Relaxed surfaces of Ca3Te2Zn3O12 (Ia-3d)

Miller indices refer to the conventional cell with roughly a = 12.6 Å. A slab's termination, or an adsorbate's site, needn't be the most stable one. Unless it was free, the lattice is the bulk crystal's, which may come from another functional.

A (110) slab (24 Ca, 96 O, 16 Te and 24 Zn atoms), relaxed in r2SCAN with the first 84 atoms held:
160
Lattice="10.8904 0 0 -3.6301 10.2676 0 0 0 32.5987" pbc="T T F"
O 0.946 2.769 11.751
O 0.87 7.498 11.751
O 6.78 3.675 11.956
O 5.926 6.593 11.956
Zn 4.538 0.642 12.353
O 3.409 2.208 12.432
Ca 4.538 4.492 12.353
Ca 8.168 5.776 12.353
O -1.594 8.059 12.432
Zn -2.723 9.626 12.353
O 8.854 1.853 12.638
O 3.851 8.415 12.638
O 6.391 0.982 12.783
O 6.315 9.286 12.783
O 2.296 4.427 13.259
O -0.481 5.84 13.259
Te 1.815 2.567 13.464
Te 7.26 2.567 13.464
Te 0 7.701 13.464
Te 5.445 7.701 13.464
O 1.335 0.707 13.67
O 0.481 9.561 13.67
O 8.13 4.152 14.146
O 4.576 6.115 14.146
O 5.666 3.281 14.291
O 7.039 6.986 14.291
O 0.221 2.926 14.497
O 1.594 7.342 14.497
Ca 9.983 0.642 14.576
Zn -0.908 4.492 14.576
Zn 2.723 5.776 14.576
Ca 2.723 9.626 14.576
O 7.741 1.459 14.973
O 4.965 8.809 14.973
O 2.685 2.365 15.178
O -0.87 7.903 15.178
Ca 2.723 0 15.687
Zn 4.538 2.567 15.687
Ca 6.353 5.134 15.687
Zn -2.723 7.701 15.687
O 4.965 0.752 16.197
O -3.15 9.515 16.197
O -0.61 5.05 16.402
O 2.425 5.218 16.402
Zn 8.168 1.925 16.799
Ca 0.908 3.209 16.799
Ca 0.908 7.059 16.799
Zn 4.538 8.342 16.799
O 10.021 1.383 16.878
O 2.685 8.885 16.878
O 4.835 3.869 17.084
O 7.871 6.398 17.084
O 7.871 3.786 17.229
O 4.835 6.482 17.229
O 1.594 1.073 17.705
O 0.221 9.194 17.705
Te 0 0 17.91
Te 5.445 0 17.91
Te -1.815 5.134 17.91
Te 3.63 5.134 17.91
O 7.039 1.073 18.116
O 5.666 9.194 18.116
O 2.425 3.786 18.592
O -0.61 6.482 18.592
O -0.61 3.869 18.737
O 2.425 6.398 18.737
O 4.576 1.383 18.943
O -2.761 8.885 18.943
Zn 2.723 1.925 19.022
Ca 6.353 3.209 19.022
Ca 6.353 7.059 19.022
Zn -0.908 8.342 19.022
O 4.835 5.05 19.419
O 7.871 5.218 19.419
O 10.41 0.752 19.624
O 2.296 9.515 19.624
Ca 8.168 0 20.133
Zn -0.908 2.567 20.133
Ca 0.908 5.134 20.133
Zn 2.723 7.701 20.133
O 8.13 2.365 20.643
O 4.576 7.903 20.643
O 2.296 1.459 20.848
O -0.481 8.809 20.848
O 9.64 0.013 7.497
O 3.066 10.254 7.497
O -0.982 3.909 7.798
O 2.798 6.359 7.798
Ca 8.209 1.721 7.954
Ca 4.496 8.547 7.954
Zn 0.679 3.139 8.125
Zn 1.136 7.129 8.125
O 1.139 1.38 8.324
O 4.406 1.471 8.346
O -2.591 8.797 8.346
O 0.676 8.888 8.324
O 7.572 3.986 8.803
O 5.133 6.282 8.803
Te 5.453 0.077 8.934
Te 7.253 10.19 8.934
O 2.129 4.034 9.053
Te 9.11 5.005 9.143
Te 3.595 5.263 9.143
O -0.314 6.233 9.053
O 6.757 1.324 9.788
O 9.676 1.285 9.771
O 5.948 8.944 9.788
O 3.03 8.983 9.771
Ca 2.795 1.793 9.97
O 4.543 3.886 10.039
O 8.162 6.381 10.039
Ca -0.98 8.475 9.97
Zn 6.344 3.141 10.107
Zn 6.362 7.127 10.107
O 4.285 0.008 10.543
O -2.47 10.259 10.543
O -1.198 4.308 10.766
O 3.013 5.96 10.766
Ca 8.168 0 11.214
Zn -0.839 2.401 11.252
Zn 2.654 7.866 11.252
Ca 0.908 5.134 11.439
Ca 4.556 0.685 21.196
Zn 4.535 4.493 21.235
Zn 8.17 5.775 21.235
Ca -2.741 9.583 21.196
O 5.636 2.885 21.267
O 7.069 7.382 21.267
O 0.198 3.264 21.514
O 1.617 7.004 21.514
O 2.688 4.164 21.694
O -0.873 6.103 21.694
O 6.804 0.685 22.125
O 5.902 9.583 22.125
Te 1.775 2.61 22.364
Te 7.222 2.584 22.365
Te 0.04 7.658 22.364
Te 5.483 7.684 22.365
O 7.685 4.426 22.498
O 5.02 5.841 22.498
O 0.93 0.93 23.057
Zn 9.905 0.857 23.124
O 0.885 9.338 23.057
Zn 2.801 9.41 23.124
O 3.407 1.829 23.19
O -1.592 8.438 23.19
O 8.822 2.286 23.417
O 3.883 7.982 23.417
Ca -0.906 4.502 23.666
Ca 2.721 5.766 23.666
O 1.317 3.572 23.899
O 0.498 6.696 23.899
O 6.22 2.744 23.964
O 6.486 7.523 23.964
Ca 2.723 0 24.198
Zn 4.317 3.125 24.205
Zn -2.502 7.143 24.205
Ca 6.353 5.134 24.471
O 4.178 4.72 24.997
O 8.527 5.547 24.997

A (211) slab (24 Ca, 96 O, 16 Te and 24 Zn atoms), relaxed in r2SCAN with the first 68 atoms held:
160
Lattice="10.8904 0 0 0 17.784 0 0 0 27.7249" pbc="T T F"
Zn 0.908 1.111 11.937
Zn 6.353 7.78 11.937
Ca 0.908 10.003 11.937
Ca 6.353 16.672 11.937
O 3.15 9.097 12.002
O 6.78 11.624 12.048
O 1.335 15.052 12.048
O 8.595 17.579 12.002
O 2.761 0.682 12.277
O 8.206 8.21 12.277
O 3.409 13.133 12.369
O 8.854 13.543 12.369
O 6.055 3.619 12.56
O 3.02 3.764 12.644
O 8.465 5.128 12.644
O 0.61 5.273 12.56
O 0.946 12.306 12.679
O 6.391 14.37 12.679
O 9.556 10.4 12.754
O 4.111 16.276 12.754
O 5.224 0.827 13.148
O 10.669 8.065 13.148
Ca 9.983 3.334 13.221
Ca 4.538 5.557 13.221
Zn 9.983 12.226 13.221
Zn 4.538 14.449 13.221
O 10.669 1.032 13.504
O 5.224 7.86 13.504
O 4.5 10.606 13.66
O 9.945 16.07 13.66
Te 3.63 0 13.862
Te 9.075 0 13.862
Zn 6.353 2.223 13.862
Zn 0.908 6.669 13.862
Te 3.63 8.892 13.862
Te 9.075 8.892 13.862
Zn 6.353 11.115 13.862
Zn 0.908 15.561 13.862
O 8.206 1.714 14.065
O 2.761 7.178 14.065
O 2.036 9.924 14.221
O 7.482 16.752 14.221
Zn 2.723 3.334 14.504
Zn 8.168 5.557 14.504
Ca 2.723 12.226 14.504
Ca 8.168 14.449 14.504
O 7.482 9.719 14.577
O 2.036 16.957 14.577
O 3.15 1.508 14.97
O 0.87 3.414 15.046
O 6.315 5.478 15.046
O 8.595 7.384 14.97
O 9.686 12.656 15.081
O 4.24 14.02 15.081
O 6.65 12.511 15.165
O 1.205 14.165 15.165
O 9.297 4.241 15.356
O 3.851 4.651 15.356
O 9.945 9.574 15.448
O 4.5 17.102 15.448
O 9.556 0.205 15.723
O 5.926 2.732 15.677
O 0.481 6.16 15.677
O 4.111 8.687 15.723
Ca 0.908 1.111 15.788
Ca 6.353 7.78 15.788
Zn 0.908 10.003 15.788
Zn 6.353 16.672 15.788
O 6.441 9.704 7.641
O 4.085 12.919 8.022
O 1.499 10.278 8.055
Ca 6.042 11.916 8.28
O 6.14 7.058 8.4
Zn 2.81 11.573 8.554
Te 0.088 9.169 8.688
Te 5.344 8.769 8.788
Zn 7.896 6.964 9.017
O 3.798 7.71 9.019
O 4.404 10.387 9.129
Zn 4.395 14.292 9.293
Ca 4.616 5.445 9.484
O 9.176 8.196 9.535
O 8.05 12.232 9.808
Zn 9.923 12.38 9.753
O 2.897 3.727 9.931
O 6.064 3.777 9.94
O 10.35 10.522 9.889
O 2.612 14.413 9.93
O 4.782 15.943 9.985
O 8.381 5.438 10.054
O 0.871 8.277 10.208
O 5.628 13.064 10.248
O 0.171 13.674 10.274
O 6.115 0.653 10.512
O 6.144 9.021 10.469
O 2.252 11.689 10.49
O 7.796 14.976 10.459
Zn 2.703 7.85 10.604
O 0.584 17.437 10.749
Ca 8.239 10.026 10.783
Ca 2.691 16.561 10.803
Zn 7.786 1.266 10.919
Ca 4.652 2.195 11.16
O 2.884 6.005 11.172
Ca 9.981 15.718 11.196
O 8.47 2.946 11.261
Te 7.259 4.433 11.252
Ca 9.815 6.754 11.338
Te 1.792 13.36 11.287
Te 7.25 13.389 11.267
O 0.617 2.977 11.386
Te 1.873 4.369 11.36
O 5.993 5.971 11.387
Ca 4.457 11.196 11.357
O 1.198 11.869 16.339
O 6.712 14.863 16.338
Ca 8.249 2.304 16.368
Te 0.024 4.468 16.438
Te 10.832 13.261 16.365
Ca 2.891 15.646 16.386
Te 5.455 4.497 16.458
Ca 2.725 6.826 16.529
O 4.235 11.838 16.464
Te 5.446 13.325 16.472
Ca 8.053 11.087 16.565
O 9.821 14.897 16.553
Zn 4.92 10.158 16.806
Ca 4.467 1.134 16.942
Ca 10.015 7.669 16.922
O 1.231 8.545 16.976
Zn 10.002 16.742 17.121
O 10.454 2.797 17.235
O 6.59 9.545 17.213
O 6.561 0.129 17.256
O 4.909 6.084 17.266
O 7.077 4.172 17.477
O 1.645 4.782 17.451
O 0.944 17.169 17.517
O 7.924 7.051 17.74
O 4.324 14.33 17.671
O 2.355 1.63 17.836
O 10.094 5.521 17.795
O 9.809 12.619 17.794
O 6.641 12.669 17.785
O 4.656 3.34 17.917
Zn 2.783 3.488 17.972
Ca 8.09 14.337 18.241
O 3.529 17.088 18.19
Zn 8.31 5.4 18.432
O 8.302 1.495 18.596
Zn 4.809 15.856 18.708
O 8.907 16.602 18.706
Te 7.362 17.661 18.937
Te 1.727 0.277 19.037
Zn 9.895 2.681 19.171
O 6.566 15.95 19.324
Ca 6.664 3.024 19.445
O 0.316 1.386 19.67
O 8.621 4.027 19.702
O 6.265 0.812 20.084

A (110) slab (24 Ca, 96 O, 16 Te and 24 Zn atoms), relaxed in r2SCAN with the first 84 atoms held:
160
Lattice="10.8904 0 0 -3.6301 10.2676 0 0 0 32.804" pbc="T T F"
Ca 8.168 0 11.956
Zn -0.908 2.567 11.956
Ca 0.908 5.134 11.956
Zn 2.723 7.701 11.956
O 0.946 2.769 12.465
O 0.87 7.498 12.465
O 6.78 3.675 12.671
O 5.926 6.593 12.671
Zn 4.538 0.642 13.067
O 3.409 2.208 13.147
Ca 4.538 4.492 13.067
Ca 8.168 5.776 13.067
O -1.594 8.059 13.147
Zn -2.723 9.626 13.067
O 8.854 1.853 13.352
O 3.851 8.415 13.352
O 6.391 0.982 13.497
O 6.315 9.286 13.497
O 2.296 4.427 13.974
O -0.481 5.84 13.974
Te 1.815 2.567 14.179
Te 7.26 2.567 14.179
Te 0 7.701 14.179
Te 5.445 7.701 14.179
O 1.335 0.707 14.384
O 0.481 9.561 14.384
O 8.13 4.152 14.861
O 4.576 6.115 14.861
O 5.666 3.281 15.006
O 7.039 6.986 15.006
O 0.221 2.926 15.211
O 1.594 7.342 15.211
Ca 9.983 0.642 15.29
Zn -0.908 4.492 15.29
Zn 2.723 5.776 15.29
Ca 2.723 9.626 15.29
O 7.741 1.459 15.687
O 4.965 8.809 15.687
O 2.685 2.365 15.893
O -0.87 7.903 15.893
Ca 2.723 0 16.402
Zn 4.538 2.567 16.402
Ca 6.353 5.134 16.402
Zn -2.723 7.701 16.402
O 4.965 0.752 16.911
O -3.15 9.515 16.911
O -0.61 5.05 17.117
O 2.425 5.218 17.117
Zn 8.168 1.925 17.513
Ca 0.908 3.209 17.513
Ca 0.908 7.059 17.513
Zn 4.538 8.342 17.513
O 10.021 1.383 17.593
O 2.685 8.885 17.593
O 4.835 3.869 17.798
O 7.871 6.398 17.798
O 7.871 3.786 17.943
O 4.835 6.482 17.943
O 1.594 1.073 18.42
O 0.221 9.194 18.42
Te 0 0 18.625
Te 5.445 0 18.625
Te -1.815 5.134 18.625
Te 3.63 5.134 18.625
O 7.039 1.073 18.83
O 5.666 9.194 18.83
O 2.425 3.786 19.307
O -0.61 6.482 19.307
O -0.61 3.869 19.452
O 2.425 6.398 19.452
O 4.576 1.383 19.657
Zn 2.723 1.925 19.736
Ca 6.353 3.209 19.736
Ca 6.353 7.059 19.736
Zn -0.908 8.342 19.736
O -2.761 8.885 19.657
O 4.835 5.05 20.133
O 7.871 5.218 20.133
O 10.41 0.752 20.339
O 2.296 9.515 20.339
Ca 8.168 0 20.848
Zn -0.908 2.567 20.848
Ca 0.908 5.134 20.848
Zn 2.723 7.701 20.848
Ca 2.937 0.255 7.841
O 9.874 0.187 8.098
O 3.137 3.988 8.124
O 8.682 5.975 8.074
O 3.14 10.244 8.243
Zn 1.205 3.448 8.635
Ca 8.354 1.785 8.696
O -0.702 3.708 8.681
O 2.772 6.605 8.69
Ca 4.358 8.332 8.665
O -2.213 9.123 8.721
Zn 7.799 7.429 8.838
Zn 1.036 7.095 8.894
O 0.69 8.972 8.947
O 1.337 1.45 9.013
O 4.402 1.355 8.977
O 5.15 6.065 9.314
O 7.7 3.82 9.52
Te 0.108 0.032 9.582
Te -1.722 5.015 9.64
Te 5.565 0.079 9.709
Te 3.524 5.06 9.654
O 6.368 8.567 9.911
O -0.226 6.262 9.986
O 1.926 4.135 10.297
O 6.766 1.346 10.522
O 3.088 8.989 10.55
O 9.738 1.097 10.6
O 4.52 3.764 10.736
O 8.115 6.41 10.662
Ca 2.823 2.003 10.846
Zn 6.372 3.241 10.774
Zn 6.13 6.737 10.806
Ca -0.787 8.406 10.907
O 4.326 0.029 11.239
O -2.413 10.107 11.168
O -1.282 4.379 11.427
O 3.276 5.957 11.397
O 4.539 7.924 21.404
O -0.446 8.777 21.547
O 2.273 1.443 21.556
O 8.202 2.198 21.636
Zn 8.28 5.979 21.907
Ca 4.38 0.477 21.953
Zn 4.554 4.588 21.967
O 6.946 7.381 22.006
O 5.821 3.116 22.116
Ca -2.657 9.5 22.142
O 0.236 3.288 22.231
O -0.751 6.007 22.243
O 1.613 6.961 22.23
O 2.739 4.106 22.353
O 5.679 9.693 22.876
Te 1.818 2.538 23.093
Te -0.039 7.627 23.124
Te 5.397 7.785 23.137
Te 7.331 2.759 23.25
O 7.982 4.573 23.295
O 4.986 5.855 23.375
O 6.407 1.041 23.511
O 0.816 1.017 23.684
O 0.905 9.206 23.72
O 3.369 1.672 23.845
O -1.716 8.054 23.751
Zn 9.871 0.905 23.907
Ca -0.601 4.48 24.045
Ca 2.571 5.837 24.018
Zn 2.73 9.474 23.99
O 3.743 7.974 24.117
O 8.827 2.373 24.373
Zn 4.832 2.363 24.515
O 1.474 3.653 24.576
O 0.478 6.473 24.557
O 6.366 7.726 24.712
O 6.3 3.348 24.869
Ca 6.733 5.615 24.871

A (100) slab (24 Ca, 96 O, 16 Te and 24 Zn atoms), relaxed in r2SCAN with the first 64 atoms held:
160
Lattice="12.5752 0 0 0 12.5752 0 0 0 27.5952" pbc="T T F"
O 10.779 0.337 11.823
O 1.796 5.951 11.823
O 8.084 6.624 11.823
O 4.491 12.238 11.823
O 0.627 1.796 12.113
O 11.948 4.491 12.113
O 5.66 8.084 12.113
O 6.915 10.779 12.113
Te 0 0 12.45
Te 6.288 0 12.45
Ca 3.144 1.572 12.45
Zn 9.431 1.572 12.45
Zn 3.144 4.716 12.45
Ca 9.431 4.716 12.45
Te 0 6.288 12.45
Te 6.288 6.288 12.45
Ca 3.144 7.859 12.45
Zn 9.431 7.859 12.45
Zn 3.144 11.003 12.45
Ca 9.431 11.003 12.45
O 5.66 1.796 12.787
O 6.915 4.491 12.787
O 0.627 8.084 12.787
O 11.948 10.779 12.787
O 8.084 0.337 13.077
O 4.491 5.951 13.077
O 10.779 6.624 13.077
O 1.796 12.238 13.077
O 10.059 2.807 13.798
O 2.517 3.481 13.798
O 8.804 9.094 13.798
O 3.771 9.768 13.798
Ca 0 3.144 14.022
Zn 6.288 3.144 14.022
Zn 0 9.431 14.022
Ca 6.288 9.431 14.022
O 12.238 0.627 14.247
O 0.337 5.66 14.247
O 6.624 6.915 14.247
O 5.951 11.948 14.247
O 3.481 1.347 14.967
O 9.094 4.94 14.967
O 2.807 7.635 14.967
O 9.768 11.228 14.967
O 7.635 2.517 15.257
O 4.94 3.771 15.257
O 11.228 8.804 15.257
O 1.347 10.059 15.257
Ca 1.572 0 15.594
Zn 4.716 0 15.594
Ca 7.859 0 15.594
Zn 11.003 0 15.594
Te 3.144 3.144 15.594
Te 9.431 3.144 15.594
Zn 1.572 6.288 15.594
Ca 4.716 6.288 15.594
Zn 7.859 6.288 15.594
Ca 11.003 6.288 15.594
Te 3.144 9.431 15.594
Te 9.431 9.431 15.594
O 1.347 2.517 15.931
O 11.228 3.771 15.931
O 4.94 8.804 15.931
O 7.635 10.059 15.931
O 2.379 2.604 7.674
Ca 0.301 3.427 7.742
O 3.908 8.891 7.674
Ca 5.987 9.715 7.742
O 6.105 6.096 7.928
O 0.182 12.384 7.928
O 12.461 5.498 7.991
O 6.401 11.786 7.991
Zn 5.715 4.298 8.063
Zn 0.572 10.585 8.063
O 3.494 4.952 8.744
O 2.794 11.239 8.744
O 9.086 1.328 8.767
O 5 2.715 8.827
O 7.673 3.764 8.802
O 9.777 7.616 8.767
O 1.288 9.002 8.827
O 11.189 10.051 8.802
Zn 11.162 6.216 9.082
Zn 7.7 12.504 9.082
Zn 1.583 0.221 9.176
Zn 4.704 6.509 9.176
Ca 11.015 0 9.341
Te 3.138 3.142 9.287
Ca 1.553 6.206 9.337
Ca 7.848 6.287 9.341
Te 3.149 9.43 9.287
Ca 4.735 12.493 9.337
O 11.23 2.623 9.398
Te 9.335 3.095 9.399
O 7.633 8.911 9.398
Te 9.528 9.382 9.399
O 1.375 3.798 9.785
O 9.789 4.924 9.809
O 4.913 10.085 9.785
O 9.074 11.212 9.809
O 2.894 1.335 10
O 3.394 7.622 10
O 6.663 0.643 10.669
O 5.929 5.709 10.663
O 12.2 6.93 10.669
O 0.358 11.997 10.663
Ca 6.199 3.108 10.875
Zn 12.542 3.135 10.862
Ca 0.089 9.396 10.875
Zn 6.32 9.423 10.862
O 3.813 3.454 11.118
O 2.475 9.741 11.118
O 8.776 2.852 11.165
O 10.087 9.14 11.165
O 9.789 1.341 16.224
O 9.074 7.628 16.224
O 2.8 4.947 16.251
O 3.487 11.235 16.251
O 6.564 5.545 16.838
O 12.299 11.833 16.838
O 5.925 0.722 16.904
O 0.362 7.01 16.904
Ca 6.422 3.132 17.333
Zn 12.514 3.144 17.278
Zn 6.349 9.431 17.278
Ca 12.441 9.419 17.333
O 3.775 2.889 17.449
O 8.787 3.492 17.365
O 2.513 9.176 17.449
O 10.076 9.78 17.365
O 1.848 0.349 18.059
O 10.804 5.823 18.115
O 4.44 6.637 18.059
O 8.058 12.111 18.115
Zn 3.344 1.402 18.416
O 0.682 4.534 18.418
Zn 2.943 7.69 18.416
O 5.605 10.822 18.418
O 12.081 1.701 18.479
O 6.782 7.989 18.479
Te 6.286 0.015 18.618
Ca 3.152 4.769 18.644
Te 6.324 6.176 18.591
Te 0.002 6.302 18.618
Ca 3.135 11.057 18.644
Te 12.538 12.464 18.591
Ca 9.517 1.578 18.866
Ca 9.346 7.865 18.866
Zn 9.491 4.554 18.983
Zn 9.372 10.842 18.983
O 5.527 4.599 19.197
O 0.76 10.887 19.197
O 6.924 1.63 19.256
O 8.05 5.871 19.255
O 11.939 7.918 19.256
O 10.813 12.159 19.255
O 4.496 0.285 19.362
O 1.792 6.573 19.362
O 10.057 3.233 20.052
O 8.806 9.521 20.052
